Relaxed structures from a DFT study of As on N's site at the inversion domain boundary of the type IDB* on (10-10) in GaN (P63mc)

They can include metastable forms and reference structures, such as a clean host or a free molecule. Learned potentials proposed many of the starting structures, and made any amorphous part.

A guest at one site (AsGa144N143), relaxed in r2SCAN:
288
Lattice="9.551 0 0 0 10.3685 0 0 0 33.1744" pbc="T T T"
N 3.223 3.196 0.769
N 9.512 3.196 0.769
N 3.211 8.381 0.843
N 9.524 8.381 0.843
Ga 3.214 10.318 0.836
Ga 9.521 10.318 0.836
N 6.367 3.188 0.858
Ga 6.367 5.138 0.868
Ga 0.009 5.156 0.857
Ga 3.175 5.156 0.857
N 6.367 8.377 0.861
Ga 6.367 10.335 0.862
Ga 1.592 2.456 1.498
N 1.592 0.529 1.726
N 1.592 5.887 1.731
Ga 1.592 7.822 1.748
N 4.777 0.609 1.789
N 7.958 0.609 1.789
Ga 4.77 2.563 1.786
Ga 7.965 2.563 1.786
N 4.771 5.773 1.791
N 7.963 5.773 1.791
Ga 4.781 7.727 1.782
Ga 7.954 7.727 1.782
Ga 1.592 0.018 3.634
As 1.591 3.229 3.618
N 4.829 3.202 3.637
N 7.905 3.202 3.637
Ga 4.768 5.16 3.644
Ga 7.966 5.16 3.644
Ga 1.591 5.492 3.632
N 1.592 8.41 3.628
N 4.798 8.382 3.614
N 7.936 8.382 3.614
Ga 4.802 10.318 3.623
Ga 7.932 10.318 3.623
N 3.229 0.526 4.593
N 9.505 0.526 4.593
N 6.367 0.605 4.569
Ga 6.367 2.555 4.567
N 6.367 5.784 4.562
N 3.227 5.891 4.585
N 9.507 5.891 4.585
Ga 6.367 7.727 4.551
Ga 3.211 7.822 4.567
Ga 9.523 7.822 4.567
Ga 3.402 2.451 4.698
Ga 9.332 2.452 4.698
N 6.367 3.203 6.419
Ga 3.192 5.16 6.402
Ga 6.367 5.151 6.412
Ga 9.542 5.16 6.402
N 3.185 8.391 6.429
N 6.367 8.388 6.394
N 9.549 8.391 6.429
Ga 6.367 10.333 6.42
N 3.233 3.21 6.48
N 9.501 3.21 6.48
Ga 3.191 10.319 6.455
Ga 9.543 10.319 6.455
N 1.591 0.604 7.299
N 4.785 0.595 7.32
N 7.949 0.595 7.32
Ga 1.591 2.585 7.293
N 1.591 5.762 7.289
N 4.78 5.778 7.3
N 7.953 5.778 7.3
Ga 1.591 7.742 7.292
Ga 4.782 7.752 7.295
Ga 7.951 7.752 7.295
Ga 4.805 2.582 7.361
Ga 7.929 2.582 7.361
Ga 1.591 0.66 9.248
N 1.591 2.637 9.246
Ga 1.591 5.827 9.239
Ga 4.776 5.835 9.246
Ga 7.957 5.835 9.246
N 1.591 7.808 9.236
N 4.777 7.817 9.241
N 7.957 7.817 9.241
Ga 4.779 0.641 9.266
Ga 7.954 0.641 9.267
N 4.786 2.621 9.289
N 7.947 2.621 9.289
N 0.004 0.018 10.136
N 3.178 0.018 10.136
Ga 0.001 3.261 10.131
Ga 3.181 3.261 10.131
N 3.183 5.204 10.131
N 6.366 5.206 10.138
N 9.55 5.204 10.131
Ga 0.002 8.441 10.117
Ga 3.181 8.441 10.117
Ga 6.367 8.439 10.126
N 6.367 0.012 10.15
Ga 6.366 3.264 10.161
Ga 0.001 0.673 11.976
Ga 3.181 0.673 11.976
Ga 6.366 0.672 11.985
N 0.001 2.622 11.975
N 3.181 2.622 11.975
N 6.366 2.621 11.995
Ga 0 5.858 11.971
Ga 3.182 5.858 11.971
Ga 6.366 5.858 11.977
N -0.001 7.807 11.964
N 3.182 7.807 11.964
N 6.366 7.805 11.971
N 1.591 0.029 12.885
N 4.772 0.029 12.886
N 7.961 0.029 12.886
Ga 1.591 3.261 12.887
Ga 4.771 3.261 12.892
Ga 7.962 3.261 12.892
N 1.591 5.215 12.881
N 4.773 5.214 12.883
N 7.96 5.214 12.883
Ga 1.591 8.444 12.879
Ga 4.773 8.444 12.881
Ga 7.96 8.444 12.881
Ga 1.591 0.672 14.721
Ga 4.773 0.671 14.722
Ga 7.96 0.671 14.722
N 1.591 2.624 14.723
N 4.773 2.623 14.727
N 7.96 2.623 14.727
Ga 1.591 5.856 14.718
Ga 4.774 5.856 14.719
Ga 7.959 5.856 14.719
N 1.591 7.808 14.717
N 4.774 7.808 14.719
N 7.959 7.808 14.719
N 0 0.032 15.635
N 3.182 0.032 15.635
N 6.366 0.032 15.634
Ga 0 3.264 15.638
Ga 3.182 3.264 15.638
Ga 6.366 3.264 15.636
N 0 5.217 15.633
N 3.182 5.217 15.633
N 6.366 5.217 15.633
Ga 0 8.448 15.633
Ga 3.182 8.448 15.633
Ga 6.366 8.448 15.633
Ga 0 0.673 17.47
Ga 3.183 0.673 17.47
Ga 6.367 0.673 17.47
N 0 2.626 17.472
N 3.182 2.626 17.472
N 6.367 2.626 17.471
Ga -0.001 5.858 17.469
Ga 3.183 5.858 17.469
Ga 6.367 5.858 17.468
N -0.001 7.81 17.469
N 3.183 7.81 17.469
N 6.367 7.81 17.469
N 1.591 0.034 18.385
N 4.775 0.034 18.384
N 7.958 0.034 18.384
Ga 1.591 3.267 18.384
Ga 4.775 3.267 18.384
Ga 7.958 3.267 18.384
N 1.591 5.219 18.383
N 4.775 5.219 18.383
N 7.958 5.219 18.383
Ga 1.591 8.451 18.383
Ga 4.775 8.451 18.382
Ga 7.958 8.451 18.382
Ga 1.591 0.674 20.221
Ga 4.775 0.674 20.221
Ga 7.959 0.674 20.221
N 1.591 2.627 20.22
N 4.775 2.627 20.219
N 7.959 2.627 20.219
Ga 1.591 5.858 20.221
Ga 4.775 5.858 20.22
Ga 7.959 5.858 20.22
N 1.591 7.812 20.219
N 4.775 7.812 20.219
N 7.959 7.812 20.219
N -0.001 0.036 21.134
N 3.183 0.036 21.134
N 6.367 0.037 21.134
Ga 0 3.272 21.126
Ga 3.183 3.272 21.126
Ga 6.367 3.272 21.125
N -0.001 5.221 21.133
N 3.183 5.221 21.133
N 6.367 5.221 21.133
Ga 0 8.456 21.126
Ga 3.183 8.456 21.126
Ga 6.367 8.456 21.126
Ga 0 0.676 22.979
Ga 3.183 0.676 22.979
Ga 6.367 0.676 22.978
N 0 2.619 22.963
N 3.183 2.619 22.963
N 6.367 2.619 22.963
Ga 0 5.861 22.978
Ga 3.183 5.861 22.978
Ga 6.367 5.861 22.977
N 0 7.804 22.965
N 3.183 7.804 22.965
N 6.367 7.804 22.965
Ga 1.592 3.251 23.846
Ga 4.775 3.252 23.843
Ga 7.96 3.252 23.843
Ga 1.592 8.434 23.849
Ga 4.775 8.434 23.848
Ga 7.959 8.434 23.848
N 1.591 0.047 23.857
N 4.775 0.046 23.855
N 7.959 0.046 23.855
N 1.591 5.232 23.856
N 4.775 5.232 23.854
N 7.959 5.232 23.854
N 1.592 3.184 25.789
N 4.774 3.183 25.784
N 7.961 3.183 25.784
Ga 1.592 5.164 25.8
Ga 4.775 5.164 25.798
Ga 7.96 5.164 25.798
N 1.592 8.368 25.794
N 4.775 8.367 25.792
N 7.96 8.367 25.792
Ga 1.592 10.348 25.801
Ga 4.775 10.348 25.799
Ga 7.96 10.348 25.799
N 0 0.61 26.684
N 3.184 0.61 26.684
N 6.368 0.61 26.679
Ga 0 2.554 26.664
Ga 3.184 2.554 26.664
Ga 6.368 2.554 26.654
N 0 5.795 26.684
N 3.184 5.795 26.684
N 6.368 5.795 26.68
Ga 0 7.738 26.672
Ga 3.184 7.738 26.672
Ga 6.368 7.738 26.668
N 3.186 3.193 28.507
N 6.368 3.195 28.492
N 9.549 3.193 28.507
Ga -0.001 5.142 28.524
Ga 3.185 5.142 28.524
Ga 6.368 5.143 28.519
N 0 8.376 28.518
N 3.184 8.376 28.518
N 6.368 8.376 28.513
Ga 0 10.325 28.523
Ga 3.185 10.325 28.523
Ga 6.368 10.323 28.516
N 1.592 0.6 29.43
N 4.779 0.601 29.427
N 7.956 0.601 29.427
Ga 1.592 2.555 29.414
Ga 4.785 2.555 29.408
Ga 7.95 2.555 29.408
N 1.592 5.786 29.432
N 4.778 5.787 29.432
N 7.957 5.787 29.432
Ga 1.592 7.74 29.433
Ga 4.778 7.739 29.43
Ga 7.958 7.739 29.43
N 1.592 3.191 31.249
N 4.799 3.197 31.237
N 7.936 3.197 31.237
Ga 1.592 5.146 31.27
Ga 4.781 5.148 31.271
Ga 7.954 5.148 31.271
N 1.592 8.377 31.275
N 4.78 8.375 31.269
N 7.955 8.375 31.269
Ga 1.592 10.329 31.27
Ga 4.783 10.326 31.264
Ga 7.953 10.326 31.264
Ga 3.213 2.556 32.125
Ga 9.523 2.556 32.125
N 3.191 0.602 32.175
N 6.368 0.6 32.194
N 9.544 0.602 32.175
Ga 6.368 2.555 32.19
N 3.187 5.784 32.185
N 6.368 5.784 32.202
N 9.549 5.784 32.185
Ga 3.189 7.734 32.184
Ga 6.368 7.738 32.196
Ga 9.547 7.734 32.184

A guest at one site (AsGa144N143), relaxed in r2SCAN:
288
Lattice="9.551 0 0 0 10.3685 0 0 0 33.1744" pbc="T T T"
Ga 3.402 10.231 0.724
Ga 9.332 10.231 0.724
N 3.228 3.294 0.838
N 9.507 3.294 0.838
N 3.229 8.302 0.833
N 9.505 8.302 0.833
N 6.367 3.188 0.86
Ga 6.367 5.134 0.866
Ga 3.211 5.228 0.851
Ga 9.524 5.228 0.851
N 6.367 8.378 0.857
Ga 6.367 10.332 0.853
As 1.592 0.631 1.811
N 4.83 0.605 1.79
N 7.905 0.606 1.79
Ga 4.769 2.562 1.78
Ga 7.966 2.562 1.78
Ga 1.592 2.893 1.792
N 1.592 5.813 1.797
N 4.798 5.785 1.81
N 7.937 5.785 1.81
Ga 4.802 7.72 1.802
Ga 7.933 7.72 1.802
Ga 1.592 7.789 1.793
N 4.772 3.177 3.633
N 7.963 3.177 3.633
Ga 4.781 5.132 3.644
Ga 7.954 5.132 3.644
N 4.776 8.381 3.635
N 7.959 8.381 3.635
Ga 4.769 10.337 3.641
Ga 7.965 10.337 3.641
N 1.592 3.291 3.694
Ga 1.592 5.226 3.678
N 1.592 8.302 3.699
Ga 1.592 10.231 3.933
N 6.367 0.591 4.567
Ga 6.367 2.537 4.55
Ga 0.009 2.555 4.561
Ga 3.175 2.555 4.561
N 3.211 5.783 4.582
N 6.367 5.779 4.565
N 9.524 5.783 4.582
Ga 3.214 7.717 4.581
Ga 6.367 7.734 4.554
Ga 9.521 7.717 4.581
N 3.224 0.6 4.659
N 9.511 0.6 4.659
N 3.187 3.196 6.411
N 6.367 3.195 6.394
N 9.548 3.196 6.411
Ga 3.188 5.137 6.426
Ga 6.367 5.141 6.413
Ga 9.547 5.137 6.426
N 3.191 8.383 6.417
N 6.368 8.38 6.397
N 9.544 8.383 6.417
Ga 6.367 10.327 6.418
Ga 3.212 10.328 6.487
Ga 9.523 10.328 6.487
N 1.592 0.583 7.324
N 4.8 0.588 7.336
N 7.935 0.588 7.336
Ga 1.592 2.567 7.296
Ga 4.781 2.568 7.296
Ga 7.954 2.568 7.296
N 1.592 5.772 7.297
N 4.78 5.768 7.304
N 7.955 5.768 7.304
Ga 4.783 7.748 7.296
Ga 7.952 7.748 7.296
Ga 1.592 7.751 7.291
N 1.592 2.643 9.242
N 4.777 2.645 9.243
N 7.958 2.645 9.243
Ga 1.592 5.843 9.244
Ga 4.778 5.84 9.249
Ga 7.958 5.84 9.249
N 1.592 7.824 9.236
N 4.778 7.822 9.24
N 7.957 7.822 9.24
Ga 1.592 0.664 9.264
Ga 4.785 0.665 9.27
Ga 7.95 0.665 9.27
N 3.186 0.029 10.14
N 9.549 0.029 10.14
Ga 0 3.271 10.12
Ga 3.184 3.271 10.12
Ga 6.368 3.272 10.124
N 0.001 5.214 10.131
N 3.183 5.214 10.131
N 6.368 5.214 10.137
Ga -0.001 8.453 10.116
Ga 3.185 8.453 10.116
Ga 6.368 8.452 10.123
N 6.368 0.026 10.155
Ga 0 0.681 11.977
Ga 3.184 0.681 11.977
Ga 6.368 0.682 11.986
N 0 2.631 11.965
N 3.184 2.631 11.965
N 6.368 2.631 11.969
Ga 0.001 5.866 11.97
Ga 3.184 5.866 11.97
Ga 6.368 5.866 11.974
N 0 7.815 11.962
N 3.184 7.815 11.962
N 6.368 7.814 11.967
N 1.592 0.037 12.883
N 4.774 0.036 12.887
N 7.961 0.036 12.887
Ga 1.592 3.268 12.878
Ga 4.775 3.268 12.88
Ga 7.96 3.268 12.88
N 1.592 5.221 12.879
N 4.775 5.221 12.88
N 7.961 5.221 12.88
Ga 1.592 8.452 12.876
Ga 4.775 8.452 12.879
Ga 7.96 8.452 12.879
Ga 1.592 0.677 14.718
Ga 4.775 0.677 14.721
Ga 7.96 0.677 14.721
N 1.592 2.629 14.716
N 4.776 2.629 14.717
N 7.96 2.629 14.717
Ga 1.592 5.861 14.716
Ga 4.775 5.861 14.717
Ga 7.96 5.861 14.717
N 1.592 7.813 14.714
N 4.776 7.813 14.716
N 7.96 7.813 14.716
N 0.001 0.036 15.632
N 3.183 0.036 15.632
N 6.368 0.036 15.632
Ga 0.001 3.268 15.631
Ga 3.184 3.268 15.631
Ga 6.368 3.268 15.631
N 0.001 5.221 15.63
N 3.184 5.221 15.63
N 6.368 5.221 15.63
Ga 0.001 8.452 15.63
Ga 3.184 8.452 15.63
Ga 6.368 8.452 15.63
Ga 0.001 0.675 17.467
Ga 3.184 0.675 17.467
Ga 6.368 0.675 17.467
N 0 2.628 17.466
N 3.184 2.628 17.466
N 6.368 2.628 17.467
Ga 0.001 5.86 17.466
Ga 3.184 5.86 17.466
Ga 6.368 5.86 17.466
N 0 7.812 17.465
N 3.184 7.812 17.465
N 6.368 7.812 17.466
N 1.592 0.035 18.38
N 4.776 0.035 18.38
N 7.96 0.035 18.38
Ga 1.592 3.268 18.38
Ga 4.776 3.268 18.38
Ga 7.96 3.268 18.38
N 1.592 5.22 18.38
N 4.776 5.22 18.38
N 7.96 5.22 18.38
Ga 1.592 8.452 18.379
Ga 4.776 8.452 18.379
Ga 7.96 8.452 18.379
Ga 1.592 0.673 20.216
Ga 4.776 0.673 20.217
Ga 7.96 0.673 20.217
N 1.592 2.627 20.216
N 4.776 2.627 20.217
N 7.96 2.627 20.217
Ga 1.592 5.857 20.218
Ga 4.776 5.857 20.218
Ga 7.96 5.857 20.218
N 1.592 7.81 20.215
N 4.776 7.811 20.215
N 7.96 7.811 20.215
N 0.001 0.035 21.128
N 3.184 0.035 21.128
N 6.368 0.035 21.129
Ga 0.001 3.271 21.124
Ga 3.184 3.271 21.124
Ga 6.368 3.271 21.124
N 0.001 5.219 21.131
N 3.184 5.219 21.131
N 6.368 5.219 21.131
Ga 0.001 8.455 21.122
Ga 3.184 8.455 21.122
Ga 6.368 8.455 21.122
Ga 0.001 0.674 22.972
Ga 3.183 0.674 22.972
Ga 6.368 0.674 22.973
N 0.001 2.617 22.962
N 3.183 2.617 22.962
N 6.368 2.617 22.963
Ga 0.001 5.857 22.976
Ga 3.183 5.857 22.976
Ga 6.368 5.857 22.976
N 0.001 7.8 22.96
N 3.183 7.8 22.96
N 6.368 7.801 22.96
N 1.592 0.043 23.849
N 4.774 0.043 23.845
N 7.961 0.043 23.845
Ga 1.592 3.248 23.847
Ga 4.775 3.248 23.846
Ga 7.96 3.248 23.846
Ga 1.592 8.431 23.844
Ga 4.775 8.431 23.841
Ga 7.96 8.431 23.841
N 1.592 5.229 23.855
N 4.775 5.229 23.853
N 7.96 5.229 23.853
N 1.592 3.183 25.792
N 4.773 3.183 25.79
N 7.962 3.183 25.79
Ga 1.592 5.163 25.8
Ga 4.774 5.163 25.797
Ga 7.961 5.163 25.797
N 1.592 8.366 25.788
N 4.774 8.366 25.785
N 7.961 8.366 25.785
Ga 1.592 10.348 25.792
Ga 4.771 10.348 25.786
Ga 7.964 10.348 25.786
N 0.002 0.61 26.675
N 3.182 0.61 26.675
N 6.368 0.612 26.653
Ga 0.001 2.554 26.67
Ga 3.183 2.554 26.67
Ga 6.368 2.555 26.663
N 0 5.794 26.684
N 3.184 5.794 26.684
N 6.368 5.793 26.678
Ga 0.001 7.737 26.666
Ga 3.183 7.737 26.666
Ga 6.368 7.735 26.657
N 0.002 3.191 28.518
N 3.181 3.191 28.518
N 6.367 3.194 28.508
Ga 0.001 5.14 28.524
Ga 3.183 5.14 28.524
Ga 6.367 5.14 28.516
N 0 8.375 28.513
N 3.184 8.375 28.513
N 6.367 8.374 28.5
Ga 0.003 10.325 28.513
Ga 3.181 10.325 28.513
Ga 6.367 10.323 28.48
N 1.592 0.598 29.427
N 4.788 0.604 29.388
N 7.947 0.604 29.388
Ga 1.592 2.551 29.436
Ga 4.778 2.557 29.425
Ga 7.957 2.557 29.425
N 1.592 5.784 29.435
N 4.779 5.782 29.43
N 7.956 5.782 29.43
Ga 1.592 7.74 29.428
Ga 4.78 7.734 29.419
Ga 7.955 7.734 29.419
Ga 4.805 10.329 31.209
Ga 7.93 10.329 31.209
N 1.592 3.18 31.282
N 4.781 3.191 31.266
N 7.954 3.191 31.266
Ga 1.592 5.133 31.271
Ga 4.782 5.139 31.269
Ga 7.952 5.139 31.269
N 1.592 8.383 31.27
N 4.786 8.376 31.255
N 7.949 8.376 31.255
Ga 1.592 10.336 31.272
N 3.233 0.603 32.117
N 9.502 0.603 32.117
N 6.367 0.596 32.177
Ga 3.193 2.563 32.203
Ga 6.367 2.553 32.192
Ga 9.542 2.563 32.203
N 3.186 5.787 32.168
N 6.367 5.782 32.201
N 9.549 5.787 32.168
Ga 3.191 7.723 32.157
Ga 6.367 7.735 32.191
Ga 9.544 7.723 32.157

A guest at one site (AsGa144N143), relaxed in r2SCAN:
288
Lattice="9.551 0 0 0 10.3685 0 0 0 33.1744" pbc="T T T"
Ga 0 0.016 0.873
As 0 3.227 0.858
N 3.238 3.201 0.878
N 6.313 3.201 0.878
Ga 3.177 5.158 0.886
Ga 6.374 5.158 0.886
Ga 0 5.49 0.874
N 0 8.409 0.871
N 3.206 8.38 0.858
N 6.344 8.38 0.858
Ga 3.21 10.316 0.864
Ga 6.341 10.316 0.864
N 1.637 0.528 1.834
N 7.913 0.528 1.834
N 4.775 0.604 1.811
Ga 4.775 2.558 1.815
N 4.775 5.783 1.808
N 1.636 5.889 1.829
N 7.915 5.889 1.829
Ga 4.775 7.729 1.801
Ga 1.619 7.823 1.816
Ga 7.932 7.823 1.816
Ga 1.81 2.456 1.943
Ga 7.74 2.456 1.943
Ga 1.6 5.159 3.64
Ga 7.95 5.159 3.64
N 4.775 8.378 3.641
N 1.641 3.198 3.725
N 4.775 3.191 3.666
N 7.909 3.198 3.725
Ga 4.775 5.149 3.651
N 1.594 8.382 3.674
N 7.957 8.382 3.674
Ga 1.599 10.319 3.687
Ga 4.775 10.331 3.653
Ga 7.952 10.319 3.687
N 0 0.609 4.572
N 3.194 0.602 4.588
N 6.357 0.602 4.588
Ga 0 2.559 4.563
Ga 3.213 2.551 4.628
Ga 6.338 2.551 4.628
N 0 5.774 4.559
N 3.188 5.785 4.575
N 6.362 5.785 4.575
Ga 0 7.724 4.564
Ga 3.19 7.731 4.567
Ga 6.36 7.731 4.567
N 0 3.201 6.411
Ga 0 5.144 6.411
Ga 3.185 5.151 6.423
Ga 6.365 5.151 6.423
N 0 8.387 6.402
N 3.186 8.385 6.407
N 6.364 8.385 6.407
Ga 0 10.333 6.421
Ga 3.188 10.328 6.432
Ga 6.362 10.328 6.432
N 3.195 3.208 6.451
N 6.356 3.208 6.45
N 1.592 0.591 7.302
N 4.775 0.59 7.316
N 7.959 0.591 7.302
Ga 1.589 2.573 7.301
Ga 4.775 2.574 7.335
Ga 7.962 2.573 7.301
N 1.589 5.777 7.294
N 4.775 5.78 7.303
N 7.962 5.777 7.294
Ga 1.591 7.756 7.289
Ga 4.775 7.756 7.296
Ga 7.96 7.756 7.289
Ga 1.591 0.654 9.247
Ga 7.96 0.654 9.247
N 1.59 2.634 9.245
N 7.96 2.634 9.245
Ga 1.591 5.839 9.24
Ga 4.775 5.84 9.246
Ga 7.96 5.839 9.24
N 1.591 7.82 9.234
N 4.775 7.821 9.24
N 7.959 7.82 9.234
Ga 4.775 0.648 9.26
N 4.775 2.628 9.268
N 0 0.023 10.13
N 3.18 0.021 10.134
N 6.371 0.021 10.134
Ga 0 3.265 10.12
Ga 3.18 3.265 10.125
Ga 6.371 3.265 10.125
N 0 5.209 10.127
N 3.182 5.209 10.128
N 6.369 5.209 10.128
Ga 0 8.448 10.114
Ga 3.182 8.447 10.117
Ga 6.369 8.447 10.117
Ga 0 0.677 11.969
Ga 3.182 0.677 11.972
Ga 6.369 0.677 11.972
N 0 2.626 11.964
N 3.181 2.626 11.968
N 6.369 2.626 11.968
Ga 0 5.861 11.966
Ga 3.183 5.861 11.967
Ga 6.368 5.861 11.967
N 0 7.81 11.959
N 3.183 7.809 11.961
N 6.368 7.809 11.961
N 1.591 0.032 12.878
N 4.775 0.032 12.877
N 7.96 0.032 12.878
Ga 1.59 3.264 12.878
Ga 4.775 3.263 12.877
Ga 7.96 3.264 12.878
N 1.591 5.217 12.875
N 4.775 5.217 12.874
N 7.96 5.217 12.875
Ga 1.591 8.447 12.874
Ga 4.775 8.447 12.873
Ga 7.96 8.447 12.874
Ga 1.591 0.674 14.714
Ga 4.775 0.674 14.713
Ga 7.959 0.674 14.714
N 1.591 2.626 14.714
N 4.775 2.626 14.713
N 7.96 2.626 14.714
Ga 1.591 5.858 14.712
Ga 4.775 5.858 14.711
Ga 7.959 5.858 14.712
N 1.591 7.81 14.711
N 4.775 7.81 14.711
N 7.959 7.81 14.711
N 0 0.033 15.627
N 3.183 0.033 15.626
N 6.367 0.033 15.626
Ga 0 3.266 15.627
Ga 3.183 3.266 15.627
Ga 6.367 3.266 15.626
N 0 5.218 15.626
N 3.183 5.218 15.625
N 6.367 5.218 15.625
Ga 0 8.45 15.626
Ga 3.183 8.45 15.626
Ga 6.367 8.45 15.626
Ga 0 0.674 17.462
Ga 3.183 0.674 17.462
Ga 6.367 0.674 17.462
N 0 2.626 17.462
N 3.183 2.626 17.462
N 6.367 2.626 17.462
Ga 0 5.858 17.461
Ga 3.183 5.858 17.461
Ga 6.367 5.858 17.461
N 0 7.81 17.462
N 3.183 7.811 17.462
N 6.367 7.811 17.462
N 1.592 0.034 18.376
N 4.775 0.034 18.376
N 7.959 0.034 18.376
Ga 1.591 3.267 18.374
Ga 4.775 3.267 18.374
Ga 7.959 3.267 18.374
N 1.592 5.219 18.375
N 4.775 5.219 18.375
N 7.959 5.219 18.375
Ga 1.592 8.451 18.375
Ga 4.775 8.451 18.375
Ga 7.959 8.451 18.375
Ga 1.591 0.673 20.214
Ga 4.775 0.673 20.213
Ga 7.959 0.673 20.214
N 1.591 2.626 20.21
N 4.775 2.627 20.21
N 7.96 2.626 20.21
Ga 1.591 5.858 20.213
Ga 4.775 5.858 20.213
Ga 7.959 5.858 20.213
N 1.591 7.811 20.212
N 4.775 7.811 20.212
N 7.959 7.811 20.212
N 0 0.036 21.128
N 3.183 0.036 21.126
N 6.367 0.036 21.126
Ga 0 3.271 21.117
Ga 3.183 3.271 21.115
Ga 6.368 3.271 21.115
N 0 5.22 21.127
N 3.183 5.22 21.125
N 6.368 5.22 21.125
Ga 0 8.456 21.12
Ga 3.183 8.456 21.119
Ga 6.368 8.456 21.119
Ga 0 0.674 22.973
Ga 3.183 0.674 22.971
Ga 6.368 0.674 22.971
N 0 2.618 22.955
N 3.182 2.618 22.951
N 6.369 2.618 22.951
Ga 0 5.859 22.972
Ga 3.182 5.86 22.969
Ga 6.368 5.86 22.969
N 0 7.803 22.959
N 3.182 7.803 22.957
N 6.368 7.803 22.957
N 4.775 0.044 23.847
Ga 1.592 3.251 23.836
Ga 4.775 3.253 23.826
Ga 7.958 3.251 23.836
N 1.592 5.231 23.849
N 4.775 5.233 23.844
N 7.959 5.231 23.849
Ga 1.591 8.433 23.843
Ga 4.775 8.431 23.839
Ga 7.959 8.433 23.843
N 1.592 0.045 23.851
N 7.959 0.045 23.851
N 1.594 3.18 25.778
N 4.775 3.181 25.762
N 7.957 3.18 25.778
Ga 1.593 5.162 25.795
Ga 4.775 5.161 25.789
Ga 7.958 5.162 25.795
N 1.592 8.365 25.789
N 4.775 8.364 25.783
N 7.959 8.365 25.789
Ga 1.592 10.345 25.795
Ga 4.775 10.343 25.789
Ga 7.958 10.345 25.795
Ga 0 2.551 26.649
Ga 3.193 2.551 26.643
Ga 6.358 2.551 26.643
N 0 0.607 26.678
N 3.187 0.607 26.676
N 6.364 0.607 26.676
N 0 5.792 26.679
N 3.186 5.792 26.678
N 6.365 5.792 26.678
Ga 0 7.736 26.668
Ga 3.186 7.735 26.664
Ga 6.365 7.735 26.664
N 0 3.189 28.491
N 3.207 3.195 28.478
N 6.343 3.195 28.478
Ga 0 5.14 28.519
Ga 3.189 5.142 28.52
Ga 6.362 5.142 28.52
N 0 8.374 28.517
N 3.188 8.372 28.511
N 6.363 8.372 28.511
Ga 0 10.323 28.519
Ga 3.19 10.32 28.514
Ga 6.36 10.32 28.514
N 1.599 0.601 29.418
N 4.775 0.598 29.438
N 7.952 0.601 29.418
Ga 1.62 2.556 29.365
Ga 4.775 2.555 29.43
Ga 7.93 2.556 29.365
N 1.595 5.783 29.428
N 4.775 5.783 29.445
N 7.956 5.783 29.428
Ga 1.596 7.733 29.425
Ga 4.775 7.737 29.437
Ga 7.954 7.733 29.425
N 1.632 3.195 31.185
N 7.919 3.195 31.185
N 4.775 3.187 31.275
Ga 4.775 5.136 31.286
Ga 1.583 5.154 31.275
Ga 7.967 5.154 31.275
N 1.619 8.38 31.26
N 4.775 8.375 31.278
N 7.932 8.38 31.26
Ga 1.622 10.316 31.253
Ga 4.775 10.333 31.28
Ga 7.929 10.316 31.253
Ga 0 2.455 31.913
N 0 0.528 32.142
N 0 5.886 32.149
N 3.184 0.608 32.206
N 6.366 0.608 32.206
Ga 3.178 2.563 32.203
Ga 6.373 2.563 32.203
N 3.18 5.772 32.209
N 6.371 5.772 32.209
Ga 3.189 7.727 32.2
Ga 6.362 7.727 32.2
Ga 0 7.822 32.166
